Relaxed point defects in WN18 (P-3)

Each is one defect in a periodic cell, named by the atoms that it adds and removes. Nearby atoms may have rearranged, and its site needn't be the most stable one. Unless it was free, the lattice is the bulk crystal's, which may come from another functional.

One interstitial W atom (N108W7, charge +2, atomic moments summing to 1.7 μB), loosely relaxed in r2SCAN+rVV10:
115
Lattice="9.2773 0 -7.2616 -4.6387 8.0344 -7.2616 4.6387 8.0344 7.2616" pbc="T T T"
N 6.012 7.182 -12.126
N 3.183 7.296 -12.091
N 4.704 9.673 -12.079
W 4.641 8.031 -10.914
N 4.579 6.389 -9.744
N 6.096 8.77 -9.732
N 3.27 8.877 -9.694
N 4.518 5.426 -9.094
N 6.961 9.202 -9.084
N 2.466 9.424 -9.055
N 4.411 4.427 -8.483
N 7.874 9.619 -8.475
N 8.233 4.181 -8.423
N -0.469 6.852 -8.436
N 1.654 10.019 -8.45
N 6.171 13.055 -8.415
W 4.509 2.821 -7.313
W 9.224 10.538 -7.312
W 0.193 10.747 -7.287
N 2.431 6.34 -6.281
N 3.56 6.53 -6.338
N 7.203 6.98 -6.281
N 6.481 7.869 -6.334
N 3.874 9.727 -6.301
N 4.282 10.797 -6.252
N 7.943 6.023 -6.186
N 1.235 6.162 -6.187
N 4.732 11.92 -6.163
N 5.7 3.864 -6.107
N -1.639 6.023 -6.078
N 0.487 9.183 -6.091
N 7.72 11.061 -6.117
N 6.018 14.491 -6.056
N 3.047 3.307 -6.048
N 9.518 3.62 -6.047
N 9.544 9.051 -6.026
N 1.33 11.76 -6.005
N 9.408 2.612 -5.452
N -2.456 6.626 -5.488
N 6.944 14.903 -5.464
N 5.553 4.555 -5.121
N 1.152 8.965 -5.1
N 7.209 10.583 -5.125
N 2.617 2.919 -4.983
N 10.087 8.864 -4.958
N 10.481 11.851 -4.964
N 1.211 12.353 -4.954
N 5.03 1.11 -4.937
N -1.574 11.171 -4.935
N 5.479 5.225 -4.192
N 1.762 8.695 -4.166
N 6.685 10.178 -4.188
N 2.165 2.586 -3.98
N 10.598 8.631 -3.956
N 1.144 12.938 -3.968
N 10.562 12.145 -3.853
N 5.27 0.91 -3.827
N -1.878 11.086 -3.827
N 8.006 3.888 -3.414
N -0.645 7.121 -3.443
N 6.527 13.052 -3.439
N 2.506 5.465 -3.269
N 7.918 7.44 -3.295
N 3.505 11.135 -3.293
N -0.807 2.811 -3.069
N 11.858 5.919 -3.069
N 2.885 15.373 -3.094
N 8.069 4.205 -2.308
N 2.046 5.131 -2.271
N -0.392 6.928 -2.335
N 8.437 7.214 -2.295
N 3.436 11.719 -2.305
N 6.225 12.933 -2.333
N 3.5 15.104 -2.163
N -0.89 3.485 -2.144
N 11.327 5.507 -2.139
N 5.69 6.501 -1.293
N 2.802 7.889 -1.282
N 5.444 9.689 -1.304
N 3.315 12.31 -1.254
N 1.608 4.741 -1.21
N 5.251 5.448 -1.18
N -0.155 6.821 -1.156
N 8.988 7.033 -1.23
N 2.107 8.796 -1.188
N 6.576 9.834 -1.201
N 6.002 12.784 -1.155
N 3.418 1.842 -1.076
N 4.753 4.345 -1.111
N 8.069 4.464 -1.128
N 1.399 9.779 -1.136
N 7.781 9.951 -1.138
N 10.62 10.057 -1.083
N -0.112 12.194 -1.109
N 2.219 1.68 -0.985
N 11.356 9.098 -0.985
N 0.35 13.312 -1.021
N 0.77 14.377 -0.969
N 1.088 1.505 -0.928
N 12.075 8.207 -0.927
W 0.14 5.229 0.049
W 9.305 5.538 0.041
W 4.462 13.323 0.019
N 3.286 3.249 1.144
N 1.504 6.133 1.138
N 7.854 6.295 1.133
N 9.445 9.259 1.143
N 1.183 11.622 1.11
N 4.535 11.693 1.111
N 2.711 6.231 1.208
N 7.156 7.285 1.198
N 4.02 10.599 1.188
N 3.845 6.357 1.316
N 6.473 8.198 1.304
N 3.564 9.554 1.309

One interstitial W atom (N108W7, charge +4, atomic moments summing to 1.7 μB), loosely relaxed in r2SCAN+rVV10:
115
Lattice="9.2773 0 -7.2616 -4.6387 8.0344 -7.2616 4.6387 8.0344 7.2616" pbc="T T T"
N 5.944 6.815 -11.958
N 4.604 9.401 -11.999
W 4.474 7.667 -10.769
N 2.955 6.146 -10.362
N 5.917 8.839 -9.838
N 3.174 8.693 -9.614
N 2.229 5.781 -9.504
N 5.282 6.48 -9.229
N 6.81 9.138 -9.15
N 2.395 9.359 -9.058
N 4.964 5.449 -8.75
N -0.642 7.109 -8.467
N 7.726 9.489 -8.514
N 1.62 10.063 -8.533
N 6.087 12.998 -8.455
N 8.167 4.022 -8.317
N 4.649 4.442 -8.264
W -0.151 5.563 -7.361
W 9.141 10.459 -7.349
W 4.577 2.682 -7.17
W 9.363 5.058 -7.123
N 1.26 6.393 -6.336
N 2.474 6.42 -6.264
N 3.864 9.63 -6.345
N 4.232 10.715 -6.312
N 3.612 6.482 -6.157
N 0.444 9.251 -6.16
N 7.644 11.023 -6.194
N 4.634 11.857 -6.247
N -1.616 6.076 -6.102
N 7.238 6.837 -6.102
N 6.567 7.763 -6.136
N 6.016 14.366 -6.063
N 3.095 3.213 -5.97
N 7.936 5.841 -6.037
N 9.501 9.037 -6.043
N 1.305 11.805 -6.045
N 9.488 3.354 -5.944
N 5.764 3.64 -5.913
N 7.015 14.815 -5.662
N 9.357 2.351 -5.35
N -2.482 6.478 -5.416
N 8.012 15.314 -5.298
N 10.169 8.802 -5.057
N 1.072 9.039 -5.141
N 7.214 10.957 -5.064
N 5.571 4.393 -4.977
N 10.268 11.743 -5
N 1.214 12.37 -4.976
N 5.02 0.846 -4.899
N 2.567 2.852 -4.939
N -1.584 11.156 -4.939
N 1.652 8.777 -4.186
N 5.455 5.108 -4.089
N 10.779 8.537 -4.121
N 2.031 2.529 -3.976
N 6.749 10.955 -4.013
N 1.165 12.931 -3.975
N 10.2 11.957 -3.872
N 5.309 0.559 -3.823
N -1.878 10.991 -3.84
N 7.986 3.737 -3.445
N 3.604 11.203 -3.358
N -0.675 7.041 -3.294
N 7.965 7.699 -3.261
N -0.952 2.966 -3.163
N 2.42 5.408 -3.211
N 11.833 5.794 -3.106
N 8.017 4.137 -2.367
N 3.586 11.849 -2.411
N 8.458 7.34 -2.287
N 1.953 5.052 -2.224
N 11.273 5.418 -2.179
N -0.452 6.817 -2.186
N 3.299 15.298 -2.191
N -0.998 3.487 -2.142
N 6.139 13.314 -1.468
N 5.644 6.595 -1.36
N 5.511 9.863 -1.414
N 3.504 12.525 -1.407
N 2.74 7.837 -1.328
N 7.968 4.49 -1.212
N 1.506 4.642 -1.173
N 5.218 5.542 -1.22
N 8.977 7.017 -1.241
N 2.027 8.728 -1.233
N 1.296 9.698 -1.187
N 6.637 9.982 -1.247
N -0.165 12.076 -1.182
N 3.365 1.961 -1.118
N 4.73 4.434 -1.128
N 12.121 8.106 -1.087
N 7.844 10.046 -1.123
N 0.299 13.194 -1.074
N 1.064 1.465 -0.963
N 2.18 1.718 -1.017
N -0.257 6.688 -0.998
N 11.4 8.993 -1.012
N 10.653 9.947 -0.966
N 0.726 14.252 -0.986
W 4.771 2.801 -0.052
W 9.217 5.476 -0.028
N 4.701 11.919 0.899
N 4.134 10.843 0.978
N 3.264 3.323 1.147
N 7.812 6.263 1.09
N 7.113 7.258 1.129
N 3.635 9.82 1.1
N 1.104 11.592 1.06
N 1.472 5.926 1.214
N 2.664 6.152 1.229
N 6.429 8.172 1.205
N 9.377 9.076 1.204
N 3.78 6.401 1.301
N 7.302 7.463 4.14

One interstitial W atom (N108W7, charge -2), loosely relaxed in r2SCAN+rVV10:
115
Lattice="9.2773 0 -7.2616 -4.6387 8.0344 -7.2616 4.6387 8.0344 7.2616" pbc="T T T"
N 1.509 8.578 -11.232
N -0.201 6.973 -8.539
N 6.092 12.563 -8.535
N 4.599 4.168 -8.361
N 7.869 4.554 -8.351
N 5.044 5.293 -8.368
N 5.443 6.367 -8.442
N 2.776 7.988 -8.429
N 7.947 9.97 -8.369
N 2.068 8.882 -8.343
N 5.647 9.453 -8.288
N 6.764 9.721 -8.297
N 1.339 9.851 -8.321
W -0.108 10.63 -7.267
W 4.57 13.148 -7.31
W 9.029 5.637 -7.125
N 4.478 11.534 -6.428
N -1.526 6.101 -6.286
N -2.136 7.136 -6.201
N 7.907 11.611 -6.172
N 5.966 14.002 -6.169
N 7.135 14.297 -6.165
N 1.283 6.209 -6.075
N 7.554 6.527 -6.108
N -2.76 8.097 -6.08
N 1.127 11.652 -6.054
N 8.249 14.578 -6.096
N 8.392 1.772 -6.043
N 8.712 2.873 -6.032
N 3.161 3.093 -6.048
N 5.873 3.652 -6.005
N 9.067 4.031 -5.961
N 2.484 6.23 -5.978
N 0.157 9.096 -6.002
N 9.406 9.341 -6.008
N 3.627 6.292 -5.837
N 4.415 10.512 -5.677
N 6.854 7.368 -5.649
N 3.615 9.57 -5.456
N 7.351 11.159 -5.239
N 6.152 8.157 -5.145
N 1.052 12.323 -5.051
N 10.45 12.363 -5.053
N 2.708 2.794 -4.971
N 10.038 9.237 -4.979
N -2.043 10.817 -4.972
N 5.584 0.806 -4.94
N 5.76 4.221 -4.948
N 0.679 8.942 -4.927
N 6.837 10.752 -4.259
N 10.353 12.935 -4.061
N 1.054 12.975 -4.104
N 2.223 2.543 -3.958
N 5.722 4.806 -3.954
N 10.623 9.091 -4
W 5.157 9.646 -4.004
N -2.517 10.488 -3.977
N 1.171 8.744 -3.906
N 8.432 7.206 -3.38
N 3.415 15.333 -3.381
N -1.496 7.352 -3.301
N 7.071 13.515 -3.289
N 8.145 2.813 -3.196
N 11.643 5.446 -3.248
N -1.101 3.392 -3.122
N 2.21 5.527 -3.075
N 4.243 10.825 -2.945
N 8.097 3.617 -2.373
N 3.911 15.138 -2.358
N 11.176 5.023 -2.284
N 8.816 7.014 -2.309
N -0.971 7.201 -2.289
N 6.151 8.944 -2.346
N 3.437 11.573 -2.346
N 6.675 13.238 -2.24
N -1.219 3.97 -2.133
N 1.733 5.267 -2.059
N 7.045 9.298 -1.667
N 3.064 8.184 -1.585
N 7.987 4.478 -1.535
N 1.048 14.625 -1.453
N 12.165 7.951 -1.412
N 3.725 12.329 -1.352
N 0.779 1.781 -1.305
N 2.3 8.999 -1.3
N 0.643 13.561 -1.319
N 1.916 1.793 -1.176
N 5.573 6.312 -1.244
N 9.223 6.873 -1.183
N -0.414 7.104 -1.219
N 11.512 8.866 -1.176
N 0.186 12.442 -1.238
N 3.124 1.777 -1.09
N 4.472 4.236 -1.098
N 5.051 5.299 -1.144
N 8.023 9.656 -1.11
N 1.532 9.9 -1.093
N 6.343 12.952 -1.117
N 1.293 4.941 -0.979
N 10.847 9.856 -0.99
W 0.141 10.824 -0.135
W 4.606 13.323 -0.107
W 9.332 10.588 0.043
N 7.764 5.97 0.979
N 7.198 7.037 1.051
N 4.702 11.731 1.144
N 3.044 3.17 1.236
N 2.376 6.427 1.194
N 3.521 6.375 1.214
N 1.164 6.51 1.212
N 6.616 8.019 1.162
N 3.732 9.581 1.236
N 4.192 10.635 1.155
N 1.335 11.781 1.158
N 9.606 9.047 1.303

One interstitial W atom (N108W7, charge -4), loosely relaxed in r2SCAN+rVV10:
115
Lattice="9.2773 0 -7.2616 -4.6387 8.0344 -7.2616 4.6387 8.0344 7.2616" pbc="T T T"
N 4.478 4.15 -8.53
N -0.194 7.075 -8.496
N 2.833 8.05 -8.495
N 8.037 9.944 -8.457
N 6.071 12.528 -8.48
N 7.867 4.51 -8.393
N 5.002 5.236 -8.424
N 5.46 6.289 -8.405
N 2.089 8.914 -8.372
N 5.738 9.434 -8.278
N 6.856 9.704 -8.329
N 1.328 9.854 -8.321
W -0.135 10.615 -7.26
W 4.503 13.114 -7.285
W 9.038 5.589 -7.131
N 4.444 11.516 -6.392
N -1.53 6.161 -6.266
N 5.792 3.588 -6.153
N -2.168 7.175 -6.176
N 7.941 11.612 -6.221
N 7.065 14.286 -6.158
N 8.321 1.739 -6.092
N 8.657 2.834 -6.061
N 3.065 3.14 -6.115
N 7.599 6.545 -6.12
N 5.9 13.985 -6.123
N 8.182 14.565 -6.123
N 9.032 3.984 -5.976
N 1.298 6.273 -6.035
N -2.819 8.117 -6.046
N 0.147 9.09 -5.981
N 9.458 9.364 -6.015
N 1.107 11.643 -6.047
N 2.501 6.3 -5.946
N 3.645 6.365 -5.813
N 6.969 7.425 -5.642
N 4.52 10.519 -5.598
N 3.783 9.537 -5.319
N 7.481 11.25 -5.2
N 5.427 0.887 -5.058
N 5.712 4.093 -5.065
N 6.346 8.271 -5.126
N 10.487 12.395 -5.068
N 2.714 2.841 -5.005
N 10.126 9.234 -5.011
N -2.061 10.814 -4.958
N 1.021 12.292 -5.033
N 0.681 8.96 -4.908
N 7.049 10.901 -4.159
N 6.027 0.743 -4.082
N 10.744 9.062 -4.059
N 1.012 12.933 -4.076
N 10.37 12.974 -4.078
N 2.317 2.581 -3.952
N 5.698 4.614 -4.03
N -2.522 10.487 -3.954
N 1.185 8.784 -3.888
W 5.379 9.717 -3.9
N 8.505 7.225 -3.374
N 3.447 15.303 -3.366
N -1.486 7.341 -3.302
N 7.01 13.667 -3.291
N 8.247 2.769 -3.18
N -1.124 3.378 -3.185
N 11.612 5.413 -3.197
N 2.177 5.554 -3.076
N 4.439 10.92 -2.876
N 8.132 3.578 -2.37
N 6.148 8.941 -2.359
N 3.547 11.639 -2.361
N 8.847 7.008 -2.293
N -0.94 7.173 -2.303
N 3.935 15.178 -2.329
N -1.227 3.94 -2.183
N 11.148 4.991 -2.229
N 6.653 13.38 -2.233
N 1.733 5.245 -2.058
N 7.961 4.443 -1.545
N 3.007 8.07 -1.496
N 1.055 14.648 -1.453
N 0.752 1.78 -1.356
N 12.139 7.952 -1.416
N 3.78 12.412 -1.35
N 5.544 6.275 -1.338
N -0.357 7.055 -1.251
N 6.813 8.908 -1.315
N 2.299 8.955 -1.271
N 0.649 13.585 -1.32
N 1.886 1.782 -1.195
N 5.022 5.266 -1.191
N 9.206 6.842 -1.157
N 11.437 8.847 -1.24
N 0.192 12.466 -1.246
N 3.09 1.754 -1.077
N 4.446 4.205 -1.101
N 7.867 9.622 -1.096
N 10.728 9.81 -1.117
N 1.6 9.912 -1.086
N 6.365 13.1 -1.097
N 1.331 4.903 -0.969
W 9.137 10.522 -0.145
W 0.182 10.851 -0.137
W 4.615 13.393 -0.073
N 7.692 5.931 0.998
N 4.232 10.695 1.145
N 3.01 3.163 1.243
N 2.386 6.404 1.21
N 3.533 6.354 1.241
N 1.175 6.491 1.234
N 7.089 6.965 1.18
N 9.408 8.984 1.191
N 3.788 9.633 1.203
N 1.413 11.813 1.151
N 4.724 11.799 1.166
N 6.476 7.904 1.414

One interstitial W atom (N108W7, charge +3, atomic moments summing to 2.5 μB), loosely relaxed in r2SCAN+rVV10:
115
Lattice="9.2773 0 -7.2616 -4.6387 8.0344 -7.2616 4.6387 8.0344 7.2616" pbc="T T T"
N 6.028 7.197 -12.117
N 3.206 7.254 -12.106
N 4.665 9.667 -12.095
W 4.64 8.032 -10.909
N 4.618 6.395 -9.724
N 6.074 8.809 -9.713
N 3.253 8.864 -9.696
N 4.535 5.422 -9.09
N 6.961 9.229 -9.086
N 2.45 9.417 -9.06
N 4.416 4.425 -8.49
N 7.883 9.629 -8.487
N 1.643 10.01 -8.453
N 8.223 4.194 -8.408
N -0.447 6.856 -8.426
N 6.172 13.06 -8.399
W 4.513 2.78 -7.299
W 0.158 10.756 -7.281
N 2.444 6.338 -6.275
N 3.571 6.532 -6.333
N 7.199 6.982 -6.274
N 6.469 7.863 -6.329
N 3.874 9.717 -6.286
N 7.952 6.035 -6.185
N 1.248 6.153 -6.183
N 4.274 10.788 -6.241
N 4.716 11.916 -6.161
N 5.708 3.844 -6.121
N -1.632 6.035 -6.074
N 0.462 9.189 -6.1
N 7.726 11.053 -6.131
N 3.068 3.266 -6.033
N 9.512 3.62 -6.04
N 9.57 9.08 -6.021
N 1.292 11.758 -6.002
N 6.014 14.481 -6.045
N 9.39 2.615 -5.454
N -2.442 6.636 -5.479
N 6.947 14.875 -5.459
N 5.562 4.544 -5.138
N 1.136 8.964 -5.115
N 7.204 10.576 -5.143
N 2.617 2.898 -4.969
N 10.104 8.872 -4.953
N 10.495 11.874 -4.958
N 5.037 1.076 -4.939
N -1.602 11.191 -4.939
N 1.198 12.353 -4.95
N 5.49 5.217 -4.213
N 1.751 8.691 -4.186
N 6.67 10.175 -4.21
N 2.15 2.576 -3.97
N 10.608 8.622 -3.952
N 1.152 12.939 -3.963
N 5.275 0.877 -3.831
N -1.906 11.104 -3.832
N 10.581 12.164 -3.848
N 7.993 3.88 -3.418
N -0.645 7.145 -3.441
N 6.551 13.026 -3.43
N 2.515 5.475 -3.283
N 7.91 7.444 -3.309
N 3.501 11.14 -3.301
N 2.896 15.394 -3.073
N -0.83 2.811 -3.047
N 11.88 5.912 -3.047
N 8.062 4.188 -2.311
N 2.042 5.15 -2.288
N -0.398 6.955 -2.332
N 8.423 7.202 -2.311
N 3.451 11.725 -2.314
N 6.25 12.914 -2.324
N -0.906 3.489 -2.125
N 11.339 5.507 -2.12
N 3.513 15.118 -2.147
N 5.693 6.504 -1.305
N 2.804 7.894 -1.295
N 5.434 9.694 -1.311
N 3.353 12.318 -1.261
N 1.585 4.779 -1.228
N 5.261 5.449 -1.191
N 8.964 6.999 -1.245
N 2.111 8.8 -1.194
N 6.565 9.839 -1.204
N 3.405 1.857 -1.08
N 4.764 4.344 -1.12
N 8.067 4.429 -1.126
N -0.171 6.854 -1.148
N 1.406 9.787 -1.135
N 7.772 9.955 -1.135
N 10.608 10.041 -1.086
N -0.093 12.193 -1.109
N 6.035 12.777 -1.142
N 2.207 1.687 -0.99
N 11.358 9.091 -0.994
N 0.36 13.316 -1.029
N 0.771 14.384 -0.982
N 1.077 1.505 -0.933
N 12.085 8.208 -0.937
W 0.132 5.264 0.032
W 9.284 5.519 0.034
W -0.026 10.556 -0.04
W 4.49 13.319 0.015
N 3.253 3.268 1.138
N 1.51 6.126 1.134
N 7.852 6.288 1.131
N 9.458 9.219 1.137
N 1.194 11.653 1.114
N 4.523 11.7 1.122
N 2.717 6.227 1.208
N 7.158 7.281 1.202
N 4.011 10.602 1.199
N 3.85 6.357 1.319
N 6.474 8.193 1.313
N 3.563 9.555 1.319

One interstitial W atom (N108W7, charge +1, atomic moments summing to 0.8 μB), loosely relaxed in r2SCAN+rVV10:
115
Lattice="9.2773 0 -7.2616 -4.6387 8.0344 -7.2616 4.6387 8.0344 7.2616" pbc="T T T"
N 6.011 7.167 -12.098
N 3.186 7.289 -12.089
N 4.708 9.663 -12.084
W 4.641 8.031 -10.909
N 4.575 6.399 -9.733
N 6.095 8.777 -9.729
N 3.27 8.894 -9.717
N 4.516 5.431 -9.088
N 6.951 9.218 -9.078
N 2.47 9.429 -9.061
N 4.414 4.426 -8.483
N 7.871 9.642 -8.47
N 8.226 4.184 -8.418
N -0.456 6.867 -8.434
N 1.651 10.014 -8.446
N 6.157 13.035 -8.439
W 4.516 2.817 -7.323
W 9.204 10.537 -7.335
W 0.206 10.736 -7.307
N 2.416 6.337 -6.277
N 3.545 6.528 -6.345
N 7.204 6.97 -6.266
N 6.481 7.859 -6.325
N 3.882 9.726 -6.302
N 7.942 6.014 -6.163
N 1.221 6.17 -6.156
N 4.29 10.795 -6.245
N 3.049 3.318 -6.06
N 5.707 3.857 -6.112
N -1.638 6.031 -6.083
N 9.517 9.031 -6.06
N 0.473 9.174 -6.095
N 7.736 11.078 -6.096
N 4.747 11.914 -6.144
N 6.027 14.468 -6.062
N 9.515 3.619 -6.044
N 1.357 11.744 -6.017
N 9.409 2.605 -5.453
N -2.462 6.623 -5.48
N 6.957 14.887 -5.467
N 5.555 4.545 -5.124
N 1.139 8.959 -5.105
N 7.233 10.601 -5.102
N 2.622 2.925 -4.996
N 10.063 8.863 -4.991
N 10.476 11.854 -4.974
N 1.211 12.336 -4.969
N 5.038 1.099 -4.946
N -1.573 11.17 -4.95
N 5.476 5.215 -4.195
N 1.752 8.693 -4.171
N 6.71 10.192 -4.163
N 2.171 2.591 -3.993
N 10.575 8.642 -3.986
N 1.13 12.921 -3.983
N 10.552 12.156 -3.862
N 5.283 0.898 -3.837
N -1.878 11.071 -3.842
N 8.018 3.884 -3.403
N -0.656 7.129 -3.433
N 6.522 13.062 -3.425
N 2.497 5.461 -3.257
N 7.943 7.43 -3.272
N 3.52 11.157 -3.277
N -0.808 2.818 -3.066
N 11.834 5.901 -3.095
N 2.895 15.382 -3.091
N 8.076 4.205 -2.296
N 2.04 5.124 -2.257
N -0.4 6.936 -2.326
N 8.462 7.215 -2.268
N 3.437 11.742 -2.291
N 6.22 12.933 -2.319
N 11.306 5.485 -2.164
N 3.512 15.116 -2.159
N -0.894 3.491 -2.14
N 5.699 6.514 -1.297
N 2.804 7.893 -1.283
N 5.437 9.69 -1.301
N 1.606 4.729 -1.197
N 5.266 5.458 -1.188
N 9.014 7.053 -1.202
N 2.112 8.804 -1.193
N 6.57 9.833 -1.203
N 3.289 12.333 -1.243
N 3.431 1.835 -1.11
N 4.778 4.351 -1.125
N 8.067 4.474 -1.12
N -0.157 6.827 -1.148
N 1.403 9.784 -1.147
N 7.774 9.953 -1.144
N 10.621 10.064 -1.107
N -0.126 12.195 -1.127
N 5.997 12.777 -1.143
N 2.234 1.683 -0.991
N 11.355 9.105 -1.001
N 0.343 13.308 -1.026
N 0.763 14.374 -0.967
N 1.103 1.507 -0.923
N 12.074 8.215 -0.938
W 4.447 13.338 0.041
W 0.133 5.228 0.057
W 9.327 5.539 0.065
N 3.29 3.261 1.133
N 1.51 6.131 1.145
N 7.852 6.288 1.146
N 9.444 9.249 1.137
N 1.188 11.608 1.106
N 4.511 11.69 1.124
N 2.716 6.233 1.209
N 7.154 7.276 1.203
N 4.006 10.59 1.195
N 3.851 6.36 1.311
N 6.473 8.194 1.303
N 3.556 9.542 1.311

One interstitial W atom (N108W7, charge +5, atomic moments summing to 0.9 μB), loosely relaxed in r2SCAN+rVV10:
115
Lattice="9.2773 0 -7.2616 -4.6387 8.0344 -7.2616 4.6387 8.0344 7.2616" pbc="T T T"
N 4.102 9.336 -12.029
N 6.074 7.184 -11.945
W 4.394 7.746 -10.729
N 2.611 6.621 -10.29
N 5.911 8.868 -9.938
N 2.06 6.014 -9.442
N 5.114 6.361 -9.44
N 3.401 8.85 -9.384
N 6.8 9.161 -9.232
N 4.81 5.343 -8.914
N 2.494 9.432 -8.909
N 7.712 9.508 -8.595
N 8.105 4.031 -8.405
N 4.575 4.339 -8.395
N -0.635 7.135 -8.393
N 1.67 10.074 -8.408
N 6.171 12.982 -8.423
W -0.179 5.565 -7.304
W 9.269 5.034 -7.162
N 1.257 6.367 -6.277
N 2.473 6.396 -6.253
N 3.615 6.46 -6.196
N 3.896 9.661 -6.205
N 4.29 10.736 -6.207
N 7.708 11.029 -6.236
N 4.721 11.87 -6.179
N 7.827 5.818 -6.107
N 7.176 6.847 -6.121
N 6.555 7.807 -6.124
N 9.539 9.04 -6.099
N 0.41 9.274 -6.115
N 3.069 3.096 -6.004
N 9.284 3.228 -5.987
N 5.709 3.64 -5.986
N -1.642 6.103 -6.04
N 1.224 11.85 -5.959
N 6.167 14.358 -6.041
N 7.241 14.568 -5.645
N 9.033 2.265 -5.38
N -2.443 6.66 -5.388
N 8.344 14.766 -5.266
N 10.186 8.818 -5.095
N 1.082 9.044 -5.126
N 7.29 10.871 -5.108
N 10.35 11.814 -5.118
N 5.519 4.371 -5.03
N -1.761 11.227 -4.95
N 5.12 0.955 -4.867
N 2.542 2.804 -4.95
N 1.182 12.464 -4.915
N 1.691 8.766 -4.196
N 5.409 5.07 -4.13
N 10.781 8.563 -4.147
N 6.84 10.784 -4.055
N 2.005 2.537 -3.972
N 10.292 12.109 -4.008
N -2.167 11.119 -3.88
N 1.178 13.064 -3.937
N 5.431 0.848 -3.766
N 8.024 3.894 -3.425
N -0.599 7.067 -3.299
N 8.029 7.579 -3.298
N 3.577 11.224 -3.319
N 2.428 5.378 -3.187
N 11.882 5.851 -3.063
N 3.569 11.87 -2.372
N 8.068 4.181 -2.313
N 8.511 7.238 -2.314
N -1.038 3.458 -2.21
N 1.933 5.033 -2.21
N -0.426 6.831 -2.186
N 3.373 15.329 -2.162
N 11.34 5.439 -2.141
N 5.733 6.555 -1.364
N 2.785 7.829 -1.369
N 5.509 9.806 -1.445
N 3.491 12.55 -1.37
N 6.094 13.359 -1.441
N 9.017 6.934 -1.255
N 2.058 8.709 -1.288
N 1.312 9.669 -1.256
N 6.636 9.872 -1.267
N 1.449 4.642 -1.168
N 5.271 5.52 -1.209
N -0.129 12.077 -1.241
N 3.368 1.98 -1.09
N 4.737 4.434 -1.097
N 8.043 4.4 -1.12
N 7.845 9.886 -1.125
N 0.334 13.195 -1.112
N 1.07 1.452 -1
N 2.184 1.715 -1.029
N -0.286 6.696 -0.989
N 12.197 8.095 -1.009
N 11.445 8.958 -0.987
N 10.656 9.881 -0.984
N 0.763 14.25 -1.003
W -0.091 10.458 -0.146
W 4.72 2.843 0.028
W 9.301 5.453 0.006
W 9.194 10.618 0.068
N 4.676 11.913 0.929
N 4.149 10.814 0.976
N 1.186 11.573 0.959
N 7.926 6.269 1.133
N 3.689 9.771 1.073
N 3.189 3.345 1.152
N 2.539 6.114 1.245
N 7.19 7.237 1.167
N 6.466 8.12 1.243
N 9.458 9.026 1.221
N 1.353 5.846 1.252
N 3.647 6.402 1.293
N 7.439 7.5 4.131
N 3.666 10.939 4.05

One interstitial N atom (N109W6, charge +1), loosely relaxed in r2SCAN+rVV10:
115
Lattice="9.2773 0 -7.2616 -4.6387 8.0344 -7.2616 4.6387 8.0344 7.2616" pbc="T T T"
N 4.243 9.651 -10.878
N 4.623 10.698 -10.811
N 8.008 4.426 -8.577
N 5.603 6.48 -8.559
N 5.121 5.446 -8.471
N -0.242 6.967 -8.476
N 2.79 7.977 -8.535
N 4.58 4.361 -8.431
N 2.081 8.871 -8.424
N 1.353 9.837 -8.372
N 6.049 12.858 -8.393
N 5.566 9.736 -8.263
N 6.71 9.813 -8.23
N 7.917 9.857 -8.235
W -0.023 5.414 -7.216
W 4.781 13.554 -7.031
N 8.693 2.616 -6.354
N 8.177 1.593 -6.308
N 9.28 3.674 -6.307
N 7.843 6.149 -6.214
N 1.405 6.253 -6.157
N 1.255 11.749 -6.182
N 3.129 3.307 -6.099
N 5.838 3.702 -6.13
N -1.452 6.245 -6.146
N 2.614 6.322 -6.1
N 7.177 7.15 -6.068
N -2.125 7.25 -6.084
N 4.698 11.856 -6.11
N 3.75 6.422 -5.995
N -2.785 8.18 -5.968
N 0.221 9.191 -6.011
N 9.572 9.214 -5.986
N 4.153 10.772 -6.025
N 7.845 11.353 -5.982
N 6.145 14.39 -6.015
N 7.359 14.462 -5.954
N 6.521 8.07 -5.874
N 3.684 9.74 -5.892
N 8.487 14.576 -5.831
N 2.682 2.893 -5.053
N 5.771 4.306 -5.084
N 1.126 12.304 -5.109
N 5.393 1.021 -5.012
N 10.135 8.914 -4.962
N 0.831 8.993 -4.984
N 7.365 10.917 -4.958
N 10.42 12.372 -4.981
N -1.656 10.932 -4.876
N 2.215 2.539 -4.064
N 5.765 4.909 -4.104
N 1.054 12.854 -4.103
N 5.926 0.821 -4.012
N 10.652 8.557 -3.999
N 1.4 8.74 -4.018
N 6.864 10.549 -3.991
N 10.354 12.952 -3.991
N -1.851 10.591 -3.797
N -1.156 3.138 -3.288
N 2.437 5.54 -3.328
N 11.463 5.45 -3.272
N -1.365 7.459 -3.296
N 3.571 11.325 -3.252
N 6.999 13.557 -3.254
N 7.969 7.277 -3.187
N 3.267 15.466 -3.233
N 1.929 5.21 -2.351
N -1.179 3.771 -2.329
N -0.83 7.193 -2.315
N 3.5 11.89 -2.253
N 6.526 13.226 -2.258
N 3.812 15.206 -2.253
N 11.064 5.169 -2.238
N 8.468 7.064 -2.176
N 7.42 3.901 -1.963
N 0.822 1.602 -1.448
N 1.448 4.814 -1.315
N -0.258 6.971 -1.272
N 11.905 7.923 -1.303
N 2.75 7.987 -1.272
N 5.473 9.691 -1.286
N 0.947 14.507 -1.289
N 1.941 1.728 -1.242
N 4.508 4.267 -1.175
N 5.047 5.352 -1.176
N 5.554 6.38 -1.224
N 11.274 8.875 -1.217
N 6.609 9.802 -1.185
N 10.635 9.902 -1.173
N 3.37 12.462 -1.196
N 6.081 12.839 -1.204
N 0.482 13.467 -1.167
N 3.138 1.815 -1.078
N 7.952 4.437 -1.145
N 9.001 6.922 -1.094
N 2.11 8.928 -1.148
N 1.462 9.95 -1.066
N 7.818 9.884 -1.135
N -0.044 12.376 -1.084
W -0.017 5.376 -0.073
W 9.232 10.754 -0.086
W 4.566 2.638 -0.047
W 0.06 10.753 0.027
N 1.387 6.173 1.048
N 4.626 11.814 1.127
N 3.166 3.268 1.245
N 2.589 6.257 1.16
N 7.159 7.182 1.242
N 9.465 9.193 1.189
N 4.101 10.722 1.173
N 1.266 11.787 1.229
N 7.934 6.245 1.261
N 3.717 6.375 1.325
N 6.421 8.054 1.293
N 3.637 9.679 1.273
